Relaxed structures from a DFT study of F on O's site in amorphous In-Ga-Zn oxide (In:Ga:Zn = 2:3:1)

They can include metastable forms and reference structures, such as a clean host or a free molecule. Learned potentials proposed many of the starting structures, and made any amorphous part.

A periodic cell (FGa36In24O101Zn12, charge +1), relaxed in r2SCAN:
174
Lattice="12.9819 0 0 0 12.9819 0 0 0 12.9819" pbc="T T T"
O 10.448 10.745 0.01
In 10.642 0.085 0.055
O 0.372 9.504 0.193
Ga 8.624 4.755 0.344
Ga 2.89 3.21 0.501
O 2.296 12.053 0.579
O 3.617 9.032 0.729
O 7.078 3.813 0.766
O 7.021 10.837 0.867
Ga 0.361 6.072 1.017
O 6.585 7.909 1.038
Ga 8.809 10.528 1
In 1.119 0.784 1.092
O 12.851 2.494 1.095
O 1.768 4.622 1.092
O 11.754 7.211 1.162
O 10.1 4.19 1.288
Ga 3.234 5.787 1.317
In 11.428 9.235 1.27
In 6.785 12.902 1.289
O 4.296 4.169 1.355
O 9.3 8.781 1.393
Zn 1.762 9.027 1.522
In 3.925 11.029 1.452
Ga 4.982 8.285 1.808
O 2.838 1.854 1.88
O 1.678 7.147 1.858
O 10.395 1.04 1.967
Ga 5.874 3.925 2.185
Ga 7.98 7.806 2.249
O 4.903 12.67 2.195
Ga 9.919 2.767 2.435
O 8.502 6.048 2.498
O 4.296 6.756 2.489
Ga 12.86 3.438 2.618
O 12.582 5.236 2.572
In 10.649 6.143 2.569
O 9.709 11.112 2.598
Ga 4.214 1.223 2.921
O 5.046 9.774 2.886
O 12.585 9.96 2.948
O 7.971 0.312 3.037
O 5.76 2.247 3.038
O 2.465 10.322 3.024
O 0.877 0.011 3.112
Ga 9.765 12.819 3.198
O 8.377 3.091 3.447
Ga 0.914 11.19 3.49
O 6.186 5.02 3.6
O 11.287 3.056 3.681
Zn 1.586 7.111 3.792
O 10.726 7.951 3.889
O 7.9 8.712 3.851
O 1.006 2.918 3.984
Ga 7.2 1.629 4.085
Ga 8.012 4.871 4.06
Zn 9.422 9.871 4.077
O 2.438 5.465 4.3
Ga 1.575 1.218 4.36
Ga 3.975 9.782 4.381
In 4.442 6.173 4.484
Ga 12.1 9.03 4.542
O 3.418 1.094 4.597
O 9.861 5.389 4.597
O 10.64 0.025 4.819
O 3.283 8.101 4.776
O 6.05 0.236 4.876
Ga 1.318 4.35 5.15
O 0.473 7.979 5.113
Ga 11.125 4.154 5.154
O 0.645 11.014 5.326
O 6.045 7.277 5.432
O 10.906 10.177 5.433
Zn 9.926 7.171 5.5
Ga 7.122 8.774 5.541
O 5.671 10.072 5.515
O 12.64 5.016 5.701
O 8.187 10.719 5.733
Ga 6.657 11.72 5.731
Zn 12.018 11.968 5.766
O 7.882 1.876 5.852
O 7.527 4.69 5.943
O 0.911 0.567 5.956
O 3.166 10.627 5.985
In 9.799 1.244 6.216
In 4.786 0.994 6.366
O 4.622 5.196 6.372
In 2.054 8.545 6.413
Ga 1.915 11.983 6.469
O 10.489 3.146 6.556
O 1.989 3.499 6.605
Ga 6.326 5.92 6.604
O 8.51 8 6.602
Ga 7.385 3.2 7.061
In 9.742 10.726 7.147
O 10.891 7.238 7.224
O 5.821 12.215 7.343
O 3.099 0.395 7.412
O 1.766 6.439 7.359
O 5.715 2.497 7.547
In 12.65 6.25 7.547
In 4.731 10.227 7.494
O 9.42 12.791 7.631
F 12.208 1.296 7.743
In 1.391 1.861 7.67
In 3.168 4.886 7.771
O 11.709 11.441 7.867
O 3.678 8.442 7.984
O 0.755 8.907 8.024
Ga 9.411 7.7 8.24
O 1.449 11.659 8.238
Ga 10.425 3.683 8.341
O 6.569 6.201 8.343
O 6.394 9.187 8.283
O 8.492 3.816 8.461
O 11.856 4.707 8.742
Ga 0.12 10.478 8.693
O 9.477 9.53 8.883
In 10.956 0.167 9.018
O 2.952 3.266 9.049
In 2.142 7.6 9.207
O 4.102 11.236 9.207
Zn 4.775 2.571 9.299
In 5.357 7.622 9.296
Zn 5.688 12.515 9.299
Ga 2.724 12.728 9.26
O 10.413 2.167 9.412
O 1.489 1.185 9.622
O 3.716 6.122 9.627
Zn 7.544 9.839 9.593
O 9.134 6.622 9.714
O 0.234 6.791 9.681
In 7.513 5.162 9.885
O 4.371 0.779 10.069
O 5.755 3.87 10.442
O 7.029 11.636 10.364
O 12.554 10.294 10.489
Ga 12.742 5.234 10.634
O 10.016 12.192 10.642
O 7.859 1.49 10.738
Ga 2.053 2.726 10.694
Ga 3.667 10.399 10.816
Ga 9.419 2.529 10.906
O 2.251 8.912 10.911
O 4.99 9.027 10.939
O 2.376 11.827 10.917
O 0.445 3.579 11.034
O 6.164 6.444 11.008
In 10.229 10.017 10.959
Ga 8.257 12.739 11.131
Ga 4.448 5.221 11.187
Ga 10.115 6.539 11.359
O 10.999 8.149 11.404
In 0.118 8.215 11.44
O 8.05 9.325 11.427
O 8.425 3.977 11.498
O 11.106 5.003 11.474
O 3.41 3.731 11.7
In 6.564 2.707 11.986
Zn 3.657 8.033 12.047
Zn 6.381 10.371 12.026
In 0.781 11.283 12.104
In 3.807 0.262 12.151
O 10.571 1.976 12.18
O 0.536 6.314 12.172
Zn 7.248 7.6 12.178
O 2.24 1.671 12.343
O 4.638 11.288 12.281
Zn 12.069 3.151 12.402
O 3.876 6.297 12.615
O 8.775 6.434 12.623
O 5.643 1.124 12.899
O 12.64 12.767 12.912
O 8.534 12.789 12.965

A periodic cell (FGa36In24O101Zn12, charge +1), relaxed in HSE06:
174
Lattice="12.9819 0 0 0 12.9819 0 0 0 12.9819" pbc="T T T"
O 10.453 10.739 0.007
In 10.653 0.093 0.069
O 0.369 9.516 0.185
Ga 8.638 4.73 0.297
Ga 2.896 3.222 0.504
O 2.296 12.057 0.57
O 7.081 3.813 0.741
O 3.628 9.042 0.735
O 7.029 10.846 0.851
Ga 0.365 6.093 1.034
Ga 8.813 10.536 0.994
In 1.14 0.785 1.088
O 12.877 2.488 1.096
O 1.784 4.643 1.084
O 6.587 7.916 1.057
O 11.759 7.232 1.198
O 10.077 4.192 1.292
Ga 3.251 5.793 1.309
In 11.43 9.244 1.268
In 6.781 12.893 1.277
O 4.305 4.174 1.357
O 9.304 8.796 1.405
Zn 1.766 9.031 1.507
In 3.909 11.038 1.459
Ga 4.983 8.296 1.822
O 2.844 1.863 1.876
O 1.678 7.159 1.869
O 10.382 1.053 1.962
Ga 5.888 3.923 2.172
O 4.898 12.677 2.174
Ga 7.987 7.819 2.26
Ga 9.908 2.779 2.44
O 12.562 5.222 2.544
O 8.518 6.078 2.543
O 4.287 6.769 2.499
Ga 12.856 3.431 2.618
In 10.647 6.149 2.577
O 9.687 11.126 2.596
Ga 4.217 1.228 2.912
O 5.018 9.788 2.895
O 7.96 0.328 3.01
O 5.758 2.252 3.034
O 12.553 9.987 2.952
O 2.445 10.322 3.017
O 0.903 0.019 3.105
Ga 9.749 12.831 3.182
O 8.367 3.097 3.442
Ga 0.904 11.199 3.486
O 6.188 5.02 3.585
O 11.286 3.055 3.673
Zn 1.618 7.123 3.803
O 10.724 7.937 3.907
O 7.885 8.734 3.852
O 1.008 2.926 3.984
Ga 7.191 1.627 4.074
Ga 8.01 4.875 4.06
Zn 9.407 9.886 4.08
O 2.44 5.468 4.328
Ga 1.59 1.228 4.354
Ga 3.961 9.78 4.395
In 4.447 6.163 4.482
Ga 12.089 9.027 4.53
O 3.433 1.108 4.589
O 9.865 5.367 4.613
O 10.617 0.026 4.805
O 3.287 8.101 4.797
O 6.065 0.222 4.888
O 0.49 8.022 5.094
Ga 11.127 4.135 5.158
Ga 1.314 4.348 5.159
O 0.636 11.055 5.318
O 6.049 7.263 5.426
O 10.894 10.166 5.439
Zn 9.939 7.147 5.518
Ga 7.121 8.759 5.543
O 5.664 10.055 5.53
O 12.634 5.007 5.706
Ga 6.645 11.697 5.74
O 7.881 1.886 5.832
O 8.178 10.706 5.755
Zn 11.978 11.936 5.755
O 7.502 4.687 5.936
O 0.944 0.598 5.957
O 3.155 10.628 5.988
In 9.773 1.231 6.197
In 4.791 0.974 6.359
O 4.607 5.208 6.377
In 2.046 8.53 6.425
Ga 1.907 11.994 6.47
O 10.505 3.105 6.55
O 1.963 3.518 6.634
Ga 6.313 5.917 6.608
O 8.508 7.981 6.606
Ga 7.375 3.197 7.046
O 10.906 7.237 7.24
In 9.736 10.709 7.152
O 5.81 12.196 7.342
O 3.113 0.393 7.41
O 1.741 6.441 7.378
O 5.718 2.473 7.529
In 4.715 10.213 7.499
In 12.636 6.206 7.575
O 9.425 12.776 7.6
In 1.411 1.856 7.666
F 12.248 1.269 7.802
In 3.157 4.904 7.771
O 11.692 11.424 7.872
O 3.667 8.435 7.985
O 0.782 8.931 8.04
Ga 9.419 7.693 8.238
O 1.431 11.693 8.237
Ga 10.413 3.66 8.328
O 6.543 6.189 8.347
O 6.369 9.181 8.303
O 8.483 3.815 8.44
O 11.823 4.694 8.746
Ga 0.124 10.492 8.698
O 9.467 9.522 8.878
In 10.932 0.15 9.001
O 2.987 3.303 9.056
In 2.135 7.608 9.21
O 4.087 11.228 9.203
Zn 4.787 2.57 9.285
In 5.348 7.618 9.302
Zn 5.682 12.495 9.298
Ga 2.728 12.732 9.26
O 10.382 2.142 9.389
O 1.537 1.216 9.615
O 3.711 6.141 9.634
Zn 7.541 9.834 9.595
O 9.124 6.617 9.706
O 0.241 6.785 9.694
In 7.509 5.157 9.87
O 4.382 0.773 10.069
O 7.029 11.633 10.372
O 5.768 3.862 10.451
O 12.563 10.298 10.493
O 10.005 12.165 10.614
Ga 2.083 2.745 10.69
Ga 12.764 5.258 10.687
O 7.87 1.472 10.765
Ga 3.658 10.399 10.816
Ga 9.425 2.505 10.899
O 2.25 8.906 10.914
O 4.984 9.031 10.939
O 2.366 11.825 10.913
O 0.474 3.599 11.036
O 6.167 6.437 11
In 10.217 10.008 10.964
Ga 8.266 12.72 11.14
Ga 4.454 5.228 11.182
Ga 10.112 6.539 11.341
O 11 8.149 11.379
In 0.113 8.235 11.434
O 8.053 9.321 11.428
O 8.439 3.962 11.471
O 11.12 5.023 11.483
O 3.422 3.742 11.706
In 6.569 2.697 11.978
Zn 6.37 10.374 12.021
In 3.816 0.262 12.139
O 10.601 1.955 12.148
Zn 3.66 8.04 12.053
In 0.778 11.294 12.104
O 0.528 6.349 12.193
Zn 7.248 7.587 12.19
O 2.269 1.678 12.342
O 4.621 11.292 12.279
Zn 12.11 3.111 12.383
O 3.892 6.303 12.615
O 8.778 6.419 12.611
O 5.661 1.112 12.884
O 12.644 12.767 12.925
O 8.559 12.771 12.968

A periodic cell (FGa36In24O101Zn12, charge -1), relaxed in r2SCAN:
174
Lattice="12.9819 0 0 0 12.9819 0 0 0 12.9819" pbc="T T T"
In 10.573 0.079 0.016
O 10.393 10.754 0.07
O 12.579 12.7 0.106
O 0.361 9.543 0.195
Ga 8.659 4.656 0.279
Ga 2.897 3.222 0.498
O 2.295 12.11 0.566
O 7.093 3.765 0.728
O 3.607 9.047 0.74
O 7.055 10.884 0.862
Ga 0.382 6.108 1.017
In 1.089 0.81 1.104
O 12.846 2.541 1.056
O 1.788 4.636 1.109
O 6.586 7.916 1.071
Ga 8.798 10.477 1.085
O 10.137 4.118 1.226
O 11.767 7.231 1.159
Ga 3.257 5.786 1.35
In 11.432 9.257 1.279
In 6.799 12.944 1.306
O 4.32 4.153 1.367
O 9.306 8.738 1.421
Zn 1.741 9.072 1.529
In 3.883 11.054 1.487
Ga 4.972 8.309 1.818
O 2.853 1.861 1.874
O 1.69 7.18 1.857
O 10.44 1.022 1.963
Ga 5.918 3.883 2.172
O 4.925 12.668 2.223
Ga 7.98 7.773 2.283
Ga 9.951 2.742 2.442
O 12.594 5.251 2.547
O 8.529 6.024 2.498
O 4.316 6.768 2.499
Ga 12.891 3.459 2.598
In 10.666 6.148 2.57
O 9.665 11.119 2.658
Ga 4.253 1.246 2.892
O 5.021 9.801 2.88
O 8.015 0.372 3.003
O 12.556 9.988 2.966
O 2.409 10.351 3.01
O 0.917 0.067 3.135
O 5.819 2.22 3.07
Ga 9.789 12.842 3.244
O 8.398 3.112 3.408
Ga 0.877 11.235 3.509
O 6.208 4.997 3.573
O 11.335 3.07 3.659
Zn 1.65 7.207 3.798
O 10.745 7.883 3.9
O 7.904 8.688 3.867
O 1.067 2.963 3.955
Ga 7.303 1.638 4.142
Ga 8.033 4.869 4.056
Zn 9.349 9.912 4.145
O 2.467 5.51 4.24
Ga 1.655 1.27 4.355
In 4.48 6.162 4.488
Ga 12.062 9.023 4.538
Ga 4.06 9.776 4.453
O 3.512 1.1 4.591
O 9.888 5.362 4.582
O 3.273 8.113 4.772
O 10.551 0.051 4.897
O 6.351 0.221 5.077
Ga 1.347 4.415 5.11
O 0.489 8.044 5.115
Ga 11.152 4.137 5.154
O 6.083 7.259 5.342
O 0.576 11.163 5.335
O 10.851 10.131 5.41
Zn 9.873 7.147 5.491
Ga 7.068 8.828 5.552
O 5.558 9.953 5.575
O 12.67 5.032 5.691
O 8.071 1.986 5.871
O 7.552 4.727 5.933
O 8.109 10.488 5.86
Zn 11.899 11.973 5.884
O 1.067 0.728 6.006
O 3.097 10.653 6.008
In 4.869 0.913 6.348
Ga 7.29 12.121 6.286
O 4.702 5.249 6.392
In 2.072 8.614 6.423
In 9.897 1.192 6.542
O 2.129 3.621 6.538
Ga 1.871 12.027 6.475
O 10.547 3.192 6.579
Ga 6.427 6.018 6.608
O 8.387 7.766 6.63
Ga 7.409 3.235 7.044
O 10.875 7.244 7.213
In 9.754 10.61 7.228
F 11.81 0.831 7.337
O 8.822 12.551 7.305
O 1.776 6.477 7.364
O 3.197 0.38 7.453
O 5.754 2.477 7.527
In 12.66 6.297 7.533
In 4.771 10.271 7.479
O 5.862 12.227 7.482
In 1.704 1.975 7.63
In 3.243 4.985 7.776
O 11.625 11.271 7.802
O 3.685 8.468 8.003
O 0.774 8.938 8.036
Ga 9.363 7.617 8.237
O 1.378 11.718 8.239
Ga 10.425 3.765 8.329
O 6.39 9.183 8.322
O 6.525 6.189 8.381
O 8.484 3.869 8.46
Ga 0.049 10.492 8.682
O 11.864 4.771 8.765
O 9.417 9.407 8.927
O 2.99 3.301 9.02
O 10.384 2.134 9.212
In 2.135 7.653 9.212
O 4.058 11.222 9.22
Zn 4.816 2.559 9.271
In 5.341 7.644 9.318
Ga 2.696 12.707 9.264
Zn 5.639 12.518 9.404
O 1.477 1.252 9.555
Zn 7.528 9.817 9.645
In 11.832 0.419 9.654
O 3.703 6.146 9.657
O 9.152 6.545 9.728
O 0.232 6.83 9.686
In 7.497 5.145 9.909
O 4.325 0.804 10.105
O 6.952 11.587 10.44
O 5.751 3.849 10.458
O 12.554 10.222 10.5
O 7.794 1.441 10.588
Ga 12.757 5.265 10.628
Ga 9.392 2.423 10.727
Ga 2.049 2.771 10.696
O 9.928 12.106 10.682
Ga 3.644 10.396 10.844
O 2.253 8.929 10.936
O 2.341 11.851 10.926
O 0.427 3.596 11.014
O 6.148 6.418 11.036
O 4.972 9.018 10.974
In 10.176 10.024 10.982
Ga 8.236 12.707 11.097
Ga 4.466 5.233 11.206
Ga 10.107 6.541 11.38
In 0.093 8.242 11.446
O 8.457 3.88 11.453
O 11.145 5.031 11.525
O 10.962 8.159 11.453
O 8.006 9.269 11.474
O 3.387 3.766 11.694
O 10.621 1.913 11.979
In 6.596 2.63 11.952
Zn 3.624 8.027 12.074
Zn 6.358 10.359 12.064
In 0.7 11.337 12.068
In 3.764 0.264 12.18
O 0.567 6.346 12.172
Zn 7.23 7.57 12.216
O 2.207 1.704 12.335
O 4.606 11.286 12.302
Zn 11.959 3.243 12.421
O 3.892 6.298 12.646
O 8.748 6.36 12.61
O 8.449 0.037 12.926
O 5.581 1.15 12.931

A periodic cell (FGa36In24O101Zn12, charge -1), relaxed in HSE06:
174
Lattice="12.9819 0 0 0 12.9819 0 0 0 12.9819" pbc="T T T"
In 10.583 0.079 0.029
O 10.399 10.743 0.08
O 12.586 12.711 0.096
O 0.349 9.554 0.173
Ga 8.662 4.644 0.257
Ga 2.901 3.236 0.494
O 2.299 12.132 0.541
O 7.093 3.761 0.718
O 3.629 9.059 0.741
O 7.045 10.874 0.86
Ga 0.383 6.119 1.023
In 1.105 0.816 1.093
O 12.869 2.538 1.058
O 1.804 4.657 1.093
O 6.585 7.92 1.1
Ga 8.793 10.485 1.079
O 10.113 4.127 1.24
O 11.768 7.245 1.187
Ga 3.272 5.794 1.336
In 11.43 9.257 1.276
In 6.79 12.922 1.297
O 4.329 4.161 1.359
O 9.306 8.752 1.438
Zn 1.74 9.07 1.49
In 3.849 11.066 1.498
Ga 4.971 8.326 1.837
O 2.859 1.874 1.867
O 1.689 7.189 1.853
O 10.423 1.034 1.961
Ga 5.922 3.883 2.167
O 4.911 12.675 2.201
Ga 7.988 7.785 2.302
Ga 9.938 2.752 2.444
O 12.578 5.235 2.52
O 8.541 6.048 2.533
O 4.301 6.783 2.507
Ga 12.878 3.449 2.602
In 10.667 6.15 2.579
O 9.614 11.137 2.659
Ga 4.251 1.251 2.886
O 4.981 9.818 2.902
O 2.346 10.352 2.937
O 7.992 0.392 2.979
O 12.492 10.027 2.966
O 0.928 0.082 3.121
O 5.806 2.233 3.082
Ga 9.762 12.854 3.226
O 8.386 3.116 3.406
Ga 0.851 11.245 3.481
O 6.207 5.004 3.56
O 11.326 3.069 3.659
Zn 1.679 7.223 3.794
O 10.758 7.852 3.918
O 7.899 8.694 3.884
O 1.063 2.968 3.957
Ga 7.292 1.64 4.134
Ga 8.03 4.872 4.057
Zn 9.322 9.947 4.159
Ga 1.661 1.275 4.348
O 2.466 5.521 4.263
In 4.484 6.154 4.484
Ga 12.048 9.024 4.522
Ga 4.104 9.757 4.506
O 3.519 1.105 4.585
O 9.882 5.344 4.598
O 3.287 8.116 4.796
O 10.537 0.039 4.87
O 6.365 0.21 5.087
Ga 1.34 4.419 5.111
O 0.512 8.099 5.083
Ga 11.147 4.126 5.162
O 0.588 11.201 5.31
O 6.083 7.242 5.354
O 10.839 10.119 5.411
Zn 9.892 7.127 5.509
Ga 7.089 8.798 5.579
O 5.584 9.929 5.619
O 12.661 5.029 5.691
O 8.073 1.984 5.854
O 7.522 4.712 5.926
O 8.117 10.474 5.886
Zn 11.886 11.946 5.866
O 1.104 0.75 6.01
O 3.111 10.654 6.001
In 4.884 0.893 6.343
Ga 7.294 12.104 6.295
O 4.676 5.246 6.387
In 2.066 8.614 6.424
In 9.894 1.181 6.496
Ga 1.877 12.034 6.463
O 10.544 3.174 6.582
O 2.093 3.648 6.562
Ga 6.4 5.992 6.613
O 8.401 7.752 6.644
Ga 7.414 3.222 7.035
O 10.892 7.237 7.232
In 9.759 10.611 7.241
F 11.777 0.803 7.306
O 8.834 12.549 7.283
O 3.222 0.379 7.448
O 1.757 6.487 7.374
O 5.765 2.453 7.513
In 4.773 10.255 7.501
O 5.867 12.21 7.484
In 1.754 1.978 7.623
In 12.654 6.262 7.553
In 3.225 5.006 7.774
O 11.634 11.231 7.776
O 3.683 8.463 8.002
O 0.807 8.962 8.045
Ga 9.379 7.617 8.244
O 1.384 11.736 8.225
Ga 10.419 3.748 8.331
O 6.379 9.17 8.35
O 8.477 3.868 8.447
O 6.495 6.168 8.383
Ga 0.062 10.506 8.682
O 11.846 4.767 8.77
O 9.412 9.405 8.926
O 3.019 3.326 9.011
O 10.389 2.151 9.245
In 2.132 7.667 9.21
O 4.051 11.218 9.22
Zn 4.827 2.56 9.261
In 5.337 7.636 9.324
Ga 2.699 12.709 9.262
Zn 5.637 12.504 9.406
O 1.528 1.276 9.54
In 11.843 0.416 9.665
O 3.698 6.158 9.654
O 9.141 6.542 9.726
O 0.244 6.826 9.691
Zn 7.53 9.816 9.656
In 7.493 5.141 9.896
O 4.335 0.8 10.107
O 5.762 3.841 10.465
O 12.573 10.22 10.496
O 6.95 11.585 10.452
O 7.812 1.428 10.638
Ga 12.763 5.277 10.649
Ga 9.399 2.418 10.749
Ga 2.071 2.781 10.687
O 9.906 12.061 10.683
Ga 3.634 10.397 10.844
O 2.259 8.92 10.937
O 2.329 11.844 10.914
O 0.45 3.611 11.009
O 6.151 6.414 11.028
O 4.97 9.024 10.967
In 10.159 10.008 11
Ga 8.24 12.687 11.12
Ga 4.469 5.239 11.197
O 8.455 3.881 11.442
Ga 10.103 6.534 11.37
O 10.961 8.153 11.428
In 0.088 8.252 11.435
O 11.149 5.037 11.525
O 8.006 9.264 11.484
O 3.394 3.777 11.688
O 10.612 1.913 12.011
In 6.596 2.63 11.954
Zn 3.641 8.036 12.077
Zn 6.341 10.36 12.064
In 0.69 11.347 12.054
In 3.771 0.265 12.171
O 0.544 6.367 12.18
Zn 7.229 7.559 12.235
O 2.233 1.716 12.33
O 4.585 11.29 12.298
Zn 11.997 3.209 12.397
O 3.902 6.302 12.637
O 8.751 6.352 12.607
O 5.601 1.135 12.915
O 8.471 12.959 12.949

A periodic cell (Ga36In24O102Zn12), relaxed in r2SCAN:
174
Lattice="12.9819 0 0 0 12.9819 0 0 0 12.9819" pbc="T T T"
O 0.365 9.454 0.134
O 10.43 10.724 0.105
Ga 2.876 3.177 0.487
Ga 8.545 4.778 0.465
O 2.275 12.053 0.501
O 7.025 3.779 0.739
O 3.61 9.001 0.694
O 7.157 10.966 0.782
In 1.044 0.775 0.962
O 12.785 2.524 0.994
Ga 0.376 6.022 0.959
O 6.591 7.878 1.048
O 10.056 3.864 1.065
O 1.763 4.587 1.086
O 11.745 7.134 1.074
Ga 8.842 10.451 1.131
In 11.444 9.159 1.224
In 6.846 0.016 1.294
Ga 3.236 5.744 1.322
O 4.271 4.101 1.387
O 9.311 8.699 1.425
In 3.9 11.015 1.43
Zn 1.757 8.992 1.488
O 2.806 1.788 1.848
O 1.655 7.109 1.831
Ga 4.96 8.246 1.778
O 10.499 0.918 1.909
Ga 5.87 3.844 2.189
Ga 7.989 7.695 2.243
O 4.949 12.636 2.151
O 8.584 5.898 2.276
Ga 9.898 2.605 2.421
O 12.547 5.163 2.472
O 4.286 6.723 2.487
Ga 12.852 3.374 2.584
In 10.706 6.154 2.599
O 9.662 11.088 2.712
Ga 4.255 1.197 2.845
O 5.043 9.751 2.824
O 12.575 9.889 2.883
O 2.438 10.295 2.934
O 8.085 0.376 3.008
O 0.847 12.948 2.977
O 5.823 2.175 3.063
Ga 9.857 12.812 3.287
O 8.384 3.06 3.403
Ga 0.889 11.149 3.41
O 6.234 5.036 3.51
O 11.267 3.044 3.614
Zn 1.604 7.096 3.78
O 1.015 2.863 3.931
O 10.791 7.824 3.868
O 7.944 8.505 3.896
Ga 8.006 4.793 4.056
Ga 1.63 1.148 4.199
Ga 7.339 1.587 4.187
Zn 9.25 9.904 4.173
O 2.434 5.415 4.253
Ga 4.067 9.708 4.392
O 3.47 1.01 4.519
O 9.8 5.372 4.539
In 4.438 6.148 4.49
Ga 12.092 8.989 4.5
O 3.243 8.059 4.721
O 10.651 0.063 4.944
O 6.321 0.232 5.069
Ga 11.075 4.118 5.106
Ga 1.307 4.307 5.109
O 0.462 7.937 5.103
O 0.593 10.913 5.231
O 6.086 7.135 5.409
O 10.827 10.046 5.356
Zn 9.859 7.187 5.458
O 5.552 9.826 5.527
O 12.617 4.987 5.613
Ga 7.058 8.737 5.582
Zn 11.938 11.817 5.726
O 0.954 0.471 5.768
O 8.09 10.554 5.816
O 8.217 1.774 5.92
O 7.466 4.544 5.885
O 3.131 10.613 5.941
In 4.779 0.862 6.32
Ga 7.385 12.259 6.309
O 4.594 5.113 6.356
In 2.047 8.588 6.372
Ga 1.847 11.902 6.39
O 10.422 3.248 6.542
O 1.946 3.471 6.589
Ga 6.321 5.796 6.606
O 8.453 7.885 6.627
In 10.239 1.137 6.796
Ga 7.454 3.046 7.003
O 10.847 7.155 7.188
In 9.751 10.582 7.188
O 1.756 6.41 7.326
O 3.053 0.384 7.381
In 4.803 10.249 7.415
O 5.879 12.226 7.442
O 8.929 12.55 7.363
In 1.262 1.746 7.462
O 5.768 2.371 7.489
In 12.65 6.251 7.467
O 11.643 11.287 7.646
O 12.201 1.331 7.793
In 3.134 4.844 7.757
O 3.665 8.453 7.943
O 0.741 8.908 7.989
Ga 10.254 3.943 8.239
Ga 9.38 7.615 8.237
O 1.364 11.666 8.173
O 6.516 6.157 8.34
O 6.4 9.16 8.286
O 8.369 3.91 8.408
Ga 12.981 10.487 8.605
O 11.783 4.773 8.742
O 9.453 9.407 8.93
O 3.031 3.212 9.019
In 2.122 7.613 9.148
O 4.059 11.203 9.137
O 10.256 2.313 9.155
Zn 4.848 2.522 9.217
In 5.312 7.612 9.235
Ga 2.675 12.681 9.185
Zn 5.632 12.502 9.359
O 1.368 1.208 9.585
O 3.673 6.11 9.61
O 0.217 6.774 9.644
Zn 7.529 9.801 9.611
O 9.162 6.49 9.693
In 12.213 1.779 9.85
In 7.447 5.133 9.915
O 4.27 0.764 10.045
O 12.521 10.228 10.435
O 6.958 11.591 10.406
O 7.743 1.44 10.496
O 5.711 3.828 10.462
Ga 2.138 2.759 10.628
Ga 12.724 5.199 10.582
Ga 9.3 2.442 10.695
O 0.37 3.441 10.681
Ga 3.653 10.364 10.757
O 9.916 12.107 10.819
O 2.222 8.888 10.887
O 4.947 8.983 10.897
O 2.351 11.808 10.851
O 6.112 6.423 10.995
In 10.201 10.03 10.967
Ga 8.211 12.733 11.082
Ga 4.435 5.226 11.169
Ga 10.087 6.512 11.358
O 10.958 8.13 11.432
In 0.089 8.169 11.374
O 7.996 9.264 11.441
O 8.42 3.864 11.477
O 11.131 4.985 11.527
O 10.844 1.859 11.644
O 3.312 3.81 11.696
In 6.601 2.634 11.957
Zn 3.622 8 12.014
Zn 6.385 10.38 12.029
In 0.757 11.223 12.02
In 3.773 0.221 12.123
O 0.551 6.234 12.103
Zn 7.193 7.582 12.16
O 4.612 11.242 12.249
O 2.23 1.687 12.28
O 8.702 6.355 12.541
O 3.897 6.282 12.637
Zn 11.517 3.401 12.733
O 12.621 12.793 12.689
In 10.582 0.015 12.86
O 8.454 0.293 12.873
O 5.567 1.14 12.891
